Relaxed structures from a DFT study of As substituting for Si at the Σ5 (001) twist grain boundary in diamond-cubic Si

They can include metastable forms and reference structures, such as a clean host or a free molecule. Learned potentials proposed many of the starting structures, and made any amorphous part.

A periodic cell (AsSi251), relaxed in r2SCAN:
252
Lattice="8.6081 8.6081 0 -8.6081 8.6081 0 1.5371 -4.3035 33.903" pbc="T T T"
Si 1.14 3.514 0.179
Si 1.14 12.122 0.18
Si -6.319 10.159 0.418
Si 2.289 10.159 0.418
Si -2.648 10.708 0.689
Si 5.96 10.708 0.688
Si -1.782 5.955 0.913
Si -1.781 14.563 0.913
Si -3.615 7.39 1.308
Si 4.993 7.39 1.308
Si -7.921 8.693 1.306
Si 0.688 8.693 1.305
Si -5.449 5.954 1.699
Si 3.159 5.954 1.699
Si -4.582 10.707 1.921
Si 4.027 10.708 1.921
Si -0.911 1.556 2.191
Si -0.911 10.163 2.192
Si 0.242 3.516 2.432
Si 0.242 12.124 2.432
Si -6.941 7.289 2.926
Si 1.667 7.289 2.927
Si -1.318 5.188 3.05
Si -1.318 13.796 3.05
Si 3.609 4.064 3.059
Si -3.727 8.906 3.141
Si 4.882 8.906 3.141
Si 3.61 12.672 3.059
Si 1.778 3.25 4.255
Si -1.875 9.745 4.285
Si 6.734 9.746 4.284
Si 1.778 11.859 4.255
Si -3.235 4.719 4.364
Si 5.373 4.718 4.364
Si 0.056 6.454 4.385
Si 0.057 15.062 4.385
Si -5.38 8.112 4.464
Si 3.228 8.113 4.463
Si -6.126 9.991 5.641
Si 2.481 9.991 5.64
Si -2.544 2.941 5.694
Si -4.281 6.417 5.695
Si 4.328 6.417 5.693
Si -0.862 8.173 5.685
Si 7.748 8.174 5.684
Si -2.544 11.549 5.694
Si 0.892 4.773 5.78
Si 0.894 13.382 5.781
Si -2.592 7.327 7.045
Si 6.018 7.329 7.041
Si -4.334 10.76 7.021
Si 4.273 10.761 7.021
Si 0.832 0.484 7.06
Si -0.849 3.838 7.075
Si -5.97 5.579 7.101
Si 2.637 5.578 7.098
Si 0.831 9.092 7.059
Si -0.848 12.446 7.073
Si 3.448 3.852 8.436
Si -1.737 5.592 8.388
Si 6.874 5.596 8.382
Si -6.847 7.347 8.391
Si 1.758 7.344 8.387
Si -3.463 9.04 8.402
Si 5.146 9.041 8.4
Si 3.448 12.46 8.439
Si -0.016 2.151 8.488
Si -0.017 10.759 8.486
Si 0.014 6.46 9.71
Si 0.015 15.067 9.71
Si -1.761 1.266 9.808
Si 1.733 3.016 9.814
Si -3.452 4.756 9.765
Si 5.159 4.757 9.756
Si -5.148 8.181 9.801
Si 3.457 8.18 9.793
Si -1.76 9.875 9.808
Si 1.732 11.622 9.814
Si -2.638 3.029 11.104
Si 0.842 4.771 11.123
Si -0.833 8.126 11.136
Si 7.779 8.128 11.134
Si -2.639 11.642 11.097
Si 0.848 13.381 11.124
Si 2.588 1.285 11.161
Si -4.278 6.458 11.177
Si 4.33 6.457 11.167
Si 2.588 9.888 11.157
Si -0.896 3.84 12.421
Si -0.893 12.441 12.414
Si 0.859 0.435 12.516
Si 4.287 2.193 12.507
Si -6.066 5.668 12.505
Si 2.544 5.669 12.495
Si 6.124 7.219 12.543
Si 0.857 9.049 12.514
Si 4.275 10.796 12.509
Si -2.483 7.225 12.551
Si -3.229 9.102 13.732
Si 5.392 9.098 13.728
Si -0.059 2.155 13.81
Si 3.217 3.892 13.832
Si -0.058 10.765 13.816
Si 3.236 12.499 13.835
Si -1.782 5.368 13.94
Si 6.845 5.373 13.933
Si -6.735 7.471 13.914
Si 1.866 7.464 13.911
Si 3.698 8.369 15.038
Si 5.023 4.495 15.102
Si -3.611 4.555 15.138
Si -4.881 8.307 15.055
Si 1.32 12.03 15.148
Si 1.308 3.42 15.154
Si -1.673 1.327 15.272
Si -1.668 9.925 15.269
Si -0.254 5.088 15.768
Si -0.239 13.703 15.762
Si 0.911 -1.553 16.01
Si 0.9 7.049 16.001
Si -4.03 6.511 16.28
As 4.591 6.505 16.268
Si 5.443 2.637 16.514
Si -3.158 2.667 16.497
Si -0.686 -0.075 16.884
Si 3.606 1.206 16.89
Si -0.69 8.527 16.899
Si 3.615 9.848 16.902
Si 1.778 2.645 17.284
Si 1.771 11.271 17.291
Si -5.963 6.511 17.515
Si 2.621 6.525 17.539
Si -2.293 7.06 17.782
Si 6.368 7.053 17.835
Si -1.143 5.099 18.021
Si 7.475 5.066 18.013
Si 0.286 1.319 18.521
Si 0.291 9.927 18.518
Si -2.704 3.43 18.64
Si 5.906 3.415 18.647
Si 2.236 4.532 18.643
Si -5.111 8.313 18.73
Si 3.5 8.33 18.732
Si 2.223 13.158 18.651
Si 0.402 5.367 19.835
Si 0.391 13.973 19.848
Si -3.259 7.478 19.874
Si 5.336 7.477 19.889
Si -1.325 2.163 19.969
Si -4.623 3.892 19.957
Si 3.989 3.885 19.963
Si -1.318 10.761 19.977
Si 1.85 0.499 20.057
Si 1.847 9.11 20.064
Si 1.098 -1.379 21.227
Si 1.1 7.224 21.227
Si 2.945 2.187 21.299
Si -3.927 5.672 21.28
Si 4.675 5.664 21.29
Si -2.252 9.053 21.273
Si 6.359 9.063 21.272
Si 2.948 10.802 21.297
Si -0.472 3.836 21.365
Si -0.483 12.444 21.372
Si -0.556 -0.472 22.632
Si -2.227 4.763 22.646
Si -5.721 6.456 22.608
Si 2.884 6.457 22.614
Si -0.554 8.136 22.631
Si 4.638 1.287 22.654
Si 1.261 3.033 22.707
Si 6.377 4.76 22.657
Si 4.637 9.897 22.654
Si 1.259 11.641 22.705
Si 0.352 1.267 23.984
Si -3.108 3.029 23.998
Si 5.494 3.026 24.003
Si -6.522 4.76 24.042
Si 2.084 4.759 24.046
Si -1.393 6.457 24.031
Si 7.214 6.459 24.034
Si -4.859 8.173 23.992
Si 3.751 8.175 23.994
Si 0.354 9.874 23.983
Si -1.375 2.152 25.344
Si -1.375 10.759 25.344
Si 2.05 0.431 25.382
Si -4.808 3.879 25.399
Si 3.797 3.878 25.404
Si 0.339 5.606 25.373
Si 8.949 5.606 25.371
Si -3.133 7.312 25.354
Si 5.475 7.313 25.357
Si 2.051 9.04 25.383
Si 1.194 -1.298 26.731
Si -2.264 0.431 26.701
Si -0.518 3.877 26.721
Si 8.091 3.877 26.72
Si -3.941 5.604 26.747
Si 4.666 5.604 26.749
Si 1.194 7.311 26.731
Si -2.264 9.038 26.7
Si 2.908 2.156 26.76
Si 2.91 10.766 26.758
Si -0.551 -0.452 28.059
Si 4.647 1.281 28.101
Si 1.18 3.043 28.119
Si -2.216 4.743 28.111
Si 6.392 4.743 28.111
Si -5.681 6.458 28.07
Si 2.926 6.458 28.072
Si -0.552 8.156 28.059
Si 4.647 9.889 28.101
Si 1.181 11.651 28.117
Si 3.766 -0.453 29.45
Si 0.274 1.276 29.397
Si 5.504 3.02 29.45
Si 0.274 9.884 29.396
Si -3.105 3.021 29.45
Si -6.52 4.78 29.473
Si 2.087 4.779 29.474
Si -1.351 6.459 29.496
Si 7.257 6.459 29.496
Si 3.766 8.156 29.45
Si 2.015 0.475 30.732
Si 2.014 9.083 30.732
Si -1.414 2.116 30.808
Si 7.195 2.116 30.807
Si -4.824 3.861 30.832
Si 3.785 3.86 30.832
Si -3.146 7.246 30.822
Si 5.462 7.246 30.822
Si 0.435 -2.921 30.881
Si 0.435 5.686 30.882
Si -2.454 0.418 32.147
Si 2.856 2.149 32.132
Si -0.319 3.807 32.051
Si 8.289 3.807 32.05
Si -2.453 9.026 32.147
Si 2.856 10.758 32.132
Si -3.816 5.439 32.229
Si 4.792 5.439 32.229
Si 1.141 -1.051 32.26
Si 1.141 7.557 32.261
Si -1.968 4.601 33.377
Si 6.64 4.601 33.377
Si -0.693 -0.237 33.454
Si 4.236 0.883 33.463
Si -0.693 8.371 33.455
Si 4.235 9.491 33.463
Si 1.245 2.987 33.587
Si 1.245 11.595 33.587

A periodic cell (AsSi251), relaxed in r2SCAN:
252
Lattice="8.6081 8.6081 0 -8.6081 8.6081 0 1.5371 -4.3035 33.903" pbc="T T T"
Si 1.14 3.513 0.178
Si 1.14 12.121 0.178
Si -6.319 10.159 0.417
Si 2.289 10.159 0.417
Si -2.648 10.708 0.687
Si 5.96 10.708 0.687
Si -1.781 5.954 0.912
Si -1.781 14.562 0.912
Si -3.615 7.39 1.307
Si 4.993 7.39 1.307
Si -7.92 8.693 1.304
Si 0.687 8.693 1.305
Si -5.448 5.954 1.698
Si 3.16 5.954 1.698
Si -4.581 10.707 1.92
Si 4.027 10.707 1.92
Si -0.911 1.555 2.19
Si -0.911 10.164 2.191
Si 0.243 3.515 2.431
Si 0.243 12.124 2.431
Si -6.94 7.289 2.925
Si 1.668 7.289 2.925
Si -1.318 5.188 3.048
Si -1.318 13.796 3.049
Si 3.61 4.064 3.058
Si -3.726 8.907 3.14
Si 4.882 8.906 3.14
Si 3.61 12.672 3.058
Si 1.778 3.251 4.254
Si -1.875 9.746 4.284
Si 6.734 9.746 4.283
Si 1.778 11.858 4.255
Si -3.235 4.719 4.363
Si 5.373 4.719 4.363
Si 0.057 6.455 4.384
Si 0.057 15.063 4.384
Si -5.38 8.113 4.462
Si 3.228 8.112 4.463
Si -6.126 9.992 5.64
Si 2.482 9.991 5.64
Si -2.543 2.941 5.692
Si -4.28 6.418 5.692
Si 4.328 6.417 5.694
Si -0.86 8.174 5.683
Si 7.748 8.174 5.683
Si -2.545 11.55 5.694
Si 0.894 4.774 5.779
Si 0.893 13.382 5.779
Si -2.59 7.331 7.042
Si 6.018 7.33 7.042
Si -4.335 10.762 7.022
Si 4.275 10.761 7.02
Si 0.832 0.485 7.059
Si -0.848 3.839 7.072
Si -5.97 5.579 7.098
Si 2.637 5.579 7.1
Si 0.833 9.092 7.06
Si -0.849 12.448 7.074
Si 3.447 3.853 8.441
Si -1.734 5.596 8.383
Si 6.872 5.596 8.385
Si -6.848 7.345 8.387
Si 1.759 7.345 8.39
Si -3.462 9.042 8.401
Si 5.147 9.041 8.401
Si 3.449 12.461 8.436
Si -0.016 2.152 8.485
Si -0.016 10.759 8.486
Si 0.015 6.459 9.711
Si 0.016 15.069 9.71
Si -1.759 1.269 9.809
Si 1.728 3.018 9.818
Si -3.448 4.759 9.758
Si 5.158 4.76 9.762
Si -5.149 8.181 9.795
Si 3.46 8.18 9.797
Si -1.76 9.877 9.809
Si 1.734 11.623 9.813
Si -2.638 3.035 11.1
Si 0.841 4.775 11.131
Si -0.832 8.128 11.136
Si 7.777 8.128 11.136
Si -2.637 11.643 11.102
Si 0.846 13.38 11.121
Si 2.59 1.284 11.157
Si -4.275 6.459 11.171
Si 4.33 6.459 11.177
Si 2.588 9.89 11.156
Si -0.903 3.843 12.428
Si -0.892 12.45 12.421
Si 0.857 0.445 12.516
Si 4.279 2.197 12.504
Si -6.061 5.665 12.497
Si 2.541 5.672 12.507
Si 0.859 9.043 12.514
Si 4.281 10.798 12.502
Si -2.485 7.224 12.552
Si 6.125 7.229 12.552
Si -3.226 9.108 13.725
Si 5.38 9.105 13.733
Si -0.056 2.162 13.818
Si 3.238 3.895 13.835
Si -0.062 10.76 13.81
Si 3.232 12.495 13.828
Si 6.831 5.371 13.942
Si -6.723 7.472 13.903
Si 1.872 7.474 13.917
Si -1.79 5.372 13.955
Si -3.623 4.535 15.148
Si 5 4.555 15.14
Si -4.882 8.325 15.054
Si 3.728 8.309 15.056
Si 1.318 12.023 15.144
Si 1.32 3.43 15.15
Si -1.667 1.321 15.269
Si -1.673 9.928 15.271
Si -0.245 5.097 15.768
Si -0.253 13.673 15.78
Si 0.856 -1.557 15.961
Si 0.907 7.057 16.011
Si -4.008 6.524 16.257
Si 4.577 6.512 16.28
Si -3.163 2.647 16.505
Si 5.453 2.664 16.497
Si -0.698 -0.074 16.908
Si 3.61 1.24 16.881
Si -0.695 8.526 16.892
Si 3.619 9.814 16.894
Si 1.775 2.667 17.291
Si 1.781 11.243 17.275
As -5.979 6.508 17.532
Si 2.643 6.512 17.515
Si -2.286 7.05 17.792
Si 6.311 7.059 17.784
Si -1.133 5.088 18.022
Si 7.459 5.097 18.028
Si 0.292 1.327 18.517
Si 0.286 9.923 18.521
Si -2.692 3.42 18.636
Si 5.904 3.421 18.642
Si 2.226 4.551 18.653
Si 3.497 8.311 18.731
Si -5.08 8.376 18.746
Si 2.198 13.097 18.689
Si 0.395 5.363 19.849
Si -3.254 7.468 19.88
Si 5.347 7.476 19.877
Si 0.376 13.974 19.856
Si -1.322 2.156 19.977
Si -4.604 3.889 19.96
Si 3.986 3.889 19.957
Si -1.324 10.766 19.971
Si 1.837 0.492 20.061
Si 1.849 9.104 20.058
Si 1.099 -1.389 21.235
Si 1.098 7.224 21.227
Si 2.953 2.186 21.291
Si -3.931 5.669 21.29
Si 4.679 5.669 21.281
Si -2.251 9.058 21.273
Si 6.357 9.054 21.271
Si 2.938 10.798 21.293
Si -0.479 3.834 21.371
Si -0.482 12.434 21.378
Si -0.558 -0.472 22.633
Si -5.722 6.454 22.618
Si 2.887 6.455 22.608
Si -0.554 8.134 22.631
Si 4.638 9.898 22.649
Si 4.638 1.284 22.655
Si 1.261 3.027 22.702
Si -2.229 4.759 22.655
Si 6.374 4.76 22.654
Si 1.26 11.639 22.71
Si 0.354 1.263 23.984
Si -3.114 3.027 24.001
Si 5.495 3.025 24.002
Si -6.525 4.757 24.048
Si 2.087 4.756 24.039
Si -1.394 6.457 24.033
Si 7.214 6.456 24.033
Si -4.856 8.173 23.996
Si 3.748 8.174 23.988
Si 0.353 9.872 23.984
Si -1.375 2.149 25.342
Si -1.375 10.757 25.343
Si 2.051 0.43 25.384
Si -4.81 3.876 25.404
Si 3.798 3.876 25.401
Si 0.341 5.601 25.368
Si 8.946 5.605 25.373
Si -3.132 7.311 25.357
Si 5.474 7.314 25.352
Si 2.051 9.037 25.381
Si 1.193 -1.299 26.732
Si -2.264 0.429 26.7
Si -0.518 3.875 26.719
Si 8.09 3.875 26.721
Si -3.941 5.602 26.749
Si 4.666 5.604 26.745
Si 1.194 7.307 26.728
Si -2.264 9.037 26.701
Si 2.909 2.156 26.759
Si 2.907 10.763 26.759
Si -0.552 -0.453 28.059
Si 4.647 1.28 28.101
Si 1.18 3.042 28.117
Si -2.215 4.741 28.11
Si 6.391 4.742 28.11
Si -5.682 6.456 28.071
Si 2.927 6.456 28.07
Si -0.55 8.154 28.058
Si 4.647 9.888 28.1
Si 1.18 11.649 28.118
Si 3.766 -0.454 29.45
Si 0.274 1.275 29.396
Si -3.104 3.019 29.449
Si 5.503 3.02 29.449
Si 3.766 8.154 29.449
Si 0.274 9.882 29.395
Si -6.521 4.778 29.473
Si 2.087 4.778 29.472
Si -1.351 6.458 29.495
Si 7.256 6.458 29.495
Si 2.014 0.474 30.731
Si 2.015 9.082 30.731
Si -1.413 2.115 30.806
Si 7.195 2.115 30.806
Si -4.823 3.859 30.831
Si 3.784 3.86 30.831
Si -3.145 7.245 30.821
Si 5.462 7.245 30.821
Si 0.435 -2.923 30.881
Si 0.435 5.686 30.881
Si -0.319 3.807 32.049
Si 8.289 3.806 32.049
Si -2.453 0.417 32.145
Si 2.856 2.149 32.131
Si -2.453 9.025 32.145
Si 2.856 10.757 32.131
Si -3.816 5.438 32.228
Si 4.792 5.438 32.228
Si 1.141 -1.052 32.26
Si 1.141 7.556 32.259
Si -1.967 4.6 33.376
Si 6.64 4.6 33.376
Si -0.693 -0.238 33.453
Si 4.236 0.883 33.462
Si -0.692 8.371 33.453
Si 4.236 9.491 33.462
Si 1.245 2.986 33.586
Si 1.245 11.594 33.586

A periodic cell (AsSi251), relaxed in r2SCAN:
252
Lattice="8.6081 8.6081 0 -8.6081 8.6081 0 1.5371 -4.3035 33.903" pbc="T T T"
Si 1.141 3.513 0.178
Si 1.141 12.121 0.177
Si -6.318 10.159 0.416
Si 2.29 10.159 0.416
Si -2.648 10.707 0.686
Si 5.96 10.707 0.687
Si -1.781 5.954 0.911
Si -1.781 14.562 0.911
Si -3.615 7.39 1.306
Si 4.993 7.39 1.306
Si -7.92 8.693 1.304
Si 0.688 8.693 1.304
Si -5.448 5.953 1.697
Si 3.16 5.953 1.697
Si -4.581 10.707 1.918
Si 4.027 10.707 1.919
Si -0.91 1.555 2.189
Si -0.91 10.163 2.189
Si 0.243 3.515 2.43
Si 0.243 12.123 2.429
Si -6.94 7.288 2.924
Si 1.668 7.288 2.925
Si -1.318 5.187 3.048
Si -1.318 13.795 3.047
Si 3.611 4.064 3.056
Si -3.726 8.906 3.138
Si 4.882 8.905 3.139
Si 3.61 12.671 3.057
Si 1.779 3.25 4.252
Si -1.874 9.745 4.282
Si 6.734 9.745 4.282
Si 1.779 11.857 4.253
Si -3.235 4.718 4.362
Si 5.373 4.719 4.362
Si 0.057 6.454 4.382
Si 0.057 15.062 4.382
Si -5.38 8.112 4.461
Si 3.229 8.111 4.462
Si -6.125 9.991 5.638
Si 2.484 9.991 5.639
Si -2.543 2.94 5.692
Si -4.28 6.417 5.69
Si 4.328 6.416 5.693
Si -0.859 8.174 5.681
Si 7.748 8.173 5.682
Si -2.544 11.549 5.692
Si 0.894 4.772 5.778
Si 0.894 13.38 5.777
Si -2.589 7.328 7.038
Si 6.018 7.328 7.042
Si -4.334 10.761 7.018
Si 4.276 10.759 7.021
Si 0.832 0.484 7.056
Si -0.848 3.838 7.072
Si -5.97 5.577 7.096
Si 2.636 5.578 7.098
Si 0.833 9.093 7.058
Si -0.848 12.447 7.072
Si 3.449 3.851 8.436
Si -1.733 5.595 8.381
Si 6.873 5.593 8.385
Si -6.849 7.344 8.384
Si 1.758 7.345 8.388
Si -3.461 9.04 8.396
Si 5.149 9.039 8.401
Si 3.449 12.46 8.435
Si -0.016 2.149 8.484
Si -0.013 10.761 8.484
Si 0.015 6.457 9.708
Si 0.016 15.068 9.709
Si -1.758 1.267 9.809
Si 1.731 3.016 9.812
Si -3.447 4.757 9.757
Si 5.156 4.758 9.76
Si -5.148 8.179 9.79
Si 3.46 8.178 9.795
Si -1.759 9.875 9.804
Si 1.736 11.624 9.813
Si -2.637 3.032 11.098
Si 0.848 4.772 11.124
Si -0.828 8.131 11.132
Si 7.778 8.124 11.138
Si -2.633 11.64 11.097
Si 0.845 13.382 11.123
Si 2.593 1.28 11.151
Si -4.276 6.46 11.169
Si 4.332 6.459 11.174
Si 2.59 9.889 11.154
Si -0.894 3.838 12.416
Si -0.895 12.449 12.419
Si 0.862 0.448 12.514
Si 4.274 2.201 12.5
Si -6.057 5.661 12.5
Si 2.543 5.672 12.502
Si -2.477 7.209 12.544
Si 0.863 9.042 12.513
Si 4.281 10.798 12.5
Si 6.124 7.229 12.553
Si -3.182 9.122 13.699
Si 5.377 9.106 13.732
Si -0.06 2.16 13.817
Si 3.233 3.896 13.835
Si -0.056 10.763 13.805
Si 3.227 12.489 13.832
Si -1.775 5.363 13.943
Si 6.826 5.368 13.938
Si -6.78 7.446 13.913
Si 1.875 7.472 13.915
Si 1.318 3.425 15.147
Si -3.61 4.54 15.123
Si 4.995 4.56 15.135
As -4.864 8.318 15.059
Si 3.725 8.313 15.057
Si 1.312 12.027 15.153
Si -1.674 1.324 15.269
Si -1.656 9.927 15.281
Si -0.247 5.092 15.77
Si -0.255 13.694 15.766
Si 0.89 -1.561 16.026
Si 0.911 7.05 16.007
Si -4.035 6.463 16.324
Si 4.577 6.515 16.281
Si -3.167 2.657 16.501
Si 5.466 2.672 16.487
Si -0.702 -0.077 16.898
Si -0.681 8.523 16.898
Si 3.611 9.823 16.891
Si 3.642 1.262 16.961
Si 1.766 2.66 17.288
Si 1.779 11.257 17.287
Si -5.986 6.505 17.527
Si 2.643 6.513 17.515
Si -2.284 7.064 17.79
Si 6.31 7.061 17.784
Si -1.144 5.092 18.021
Si 7.461 5.1 18.022
Si 0.286 1.319 18.518
Si 0.291 9.928 18.521
Si -2.703 3.424 18.639
Si 5.904 3.422 18.641
Si 2.222 4.551 18.65
Si -5.111 8.301 18.737
Si 3.497 8.316 18.729
Si 2.221 13.14 18.656
Si 0.39 5.365 19.848
Si 0.389 13.965 19.845
Si -3.256 7.472 19.881
Si 5.347 7.48 19.876
Si -1.324 2.16 19.973
Si -4.62 3.886 19.96
Si 3.983 3.891 19.956
Si -1.323 10.765 19.972
Si 1.85 0.506 20.056
Si 1.851 9.107 20.06
Si 1.098 -1.381 21.22
Si 1.098 7.227 21.227
Si 2.948 2.194 21.296
Si -3.93 5.666 21.283
Si 4.679 5.671 21.279
Si -2.252 9.057 21.273
Si 6.357 9.058 21.271
Si 2.945 10.797 21.299
Si -0.482 3.835 21.372
Si -0.482 12.439 21.373
Si -0.554 -0.471 22.628
Si -5.724 6.456 22.607
Si 2.886 6.456 22.608
Si -0.555 8.137 22.632
Si 4.636 1.287 22.654
Si 1.259 3.033 22.706
Si -2.232 4.76 22.655
Si 6.375 4.76 22.652
Si 4.638 9.896 22.654
Si 1.259 11.639 22.707
Si 0.353 1.265 23.983
Si -3.113 3.027 24.003
Si 5.494 3.026 24.002
Si -6.524 4.76 24.043
Si 2.085 4.76 24.043
Si -1.394 6.458 24.032
Si 7.215 6.458 24.029
Si -4.86 8.172 23.992
Si 3.75 8.173 23.992
Si 0.353 9.874 23.985
Si -1.375 2.15 25.343
Si -1.376 10.759 25.344
Si 2.05 0.431 25.382
Si -4.812 3.878 25.402
Si 3.797 3.877 25.402
Si 0.34 5.605 25.371
Si 8.947 5.606 25.371
Si -3.134 7.312 25.354
Si 5.476 7.312 25.353
Si 2.051 9.038 25.382
Si 1.193 -1.298 26.73
Si -2.264 0.429 26.7
Si -0.518 3.877 26.719
Si 8.09 3.877 26.72
Si -3.942 5.603 26.748
Si 4.667 5.603 26.747
Si 1.194 7.309 26.73
Si -2.265 9.038 26.7
Si 2.908 2.156 26.759
Si 2.908 10.765 26.759
Si -0.552 -0.452 28.059
Si 4.647 1.28 28.101
Si 1.18 3.042 28.118
Si -2.216 4.742 28.11
Si 6.392 4.743 28.111
Si -5.682 6.457 28.071
Si 2.927 6.457 28.07
Si -0.552 8.155 28.058
Si 4.647 9.889 28.1
Si 1.18 11.65 28.117
Si 3.766 -0.453 29.449
Si 0.274 1.275 29.396
Si -3.104 3.02 29.449
Si 5.504 3.02 29.449
Si 3.766 8.155 29.449
Si 0.274 9.883 29.395
Si -6.521 4.779 29.472
Si 2.088 4.779 29.472
Si -1.352 6.458 29.495
Si 7.257 6.459 29.495
Si 2.014 0.474 30.731
Si 2.015 9.082 30.73
Si -1.413 2.116 30.806
Si 7.195 2.115 30.806
Si -4.823 3.86 30.831
Si 3.785 3.86 30.831
Si -3.146 7.246 30.821
Si 5.462 7.246 30.821
Si 0.435 -2.922 30.881
Si 0.435 5.686 30.88
Si -0.318 3.807 32.049
Si 8.29 3.807 32.049
Si -2.453 0.417 32.145
Si 2.856 2.149 32.131
Si -2.453 9.025 32.145
Si 2.856 10.757 32.13
Si -3.816 5.438 32.227
Si 4.793 5.438 32.227
Si 1.141 -1.052 32.259
Si 1.141 7.556 32.259
Si -1.967 4.6 33.375
Si 6.641 4.6 33.376
Si -0.693 -0.238 33.453
Si 4.236 0.883 33.462
Si -0.692 8.37 33.453
Si 4.236 9.491 33.462
Si 1.246 2.986 33.586
Si 1.246 11.594 33.585
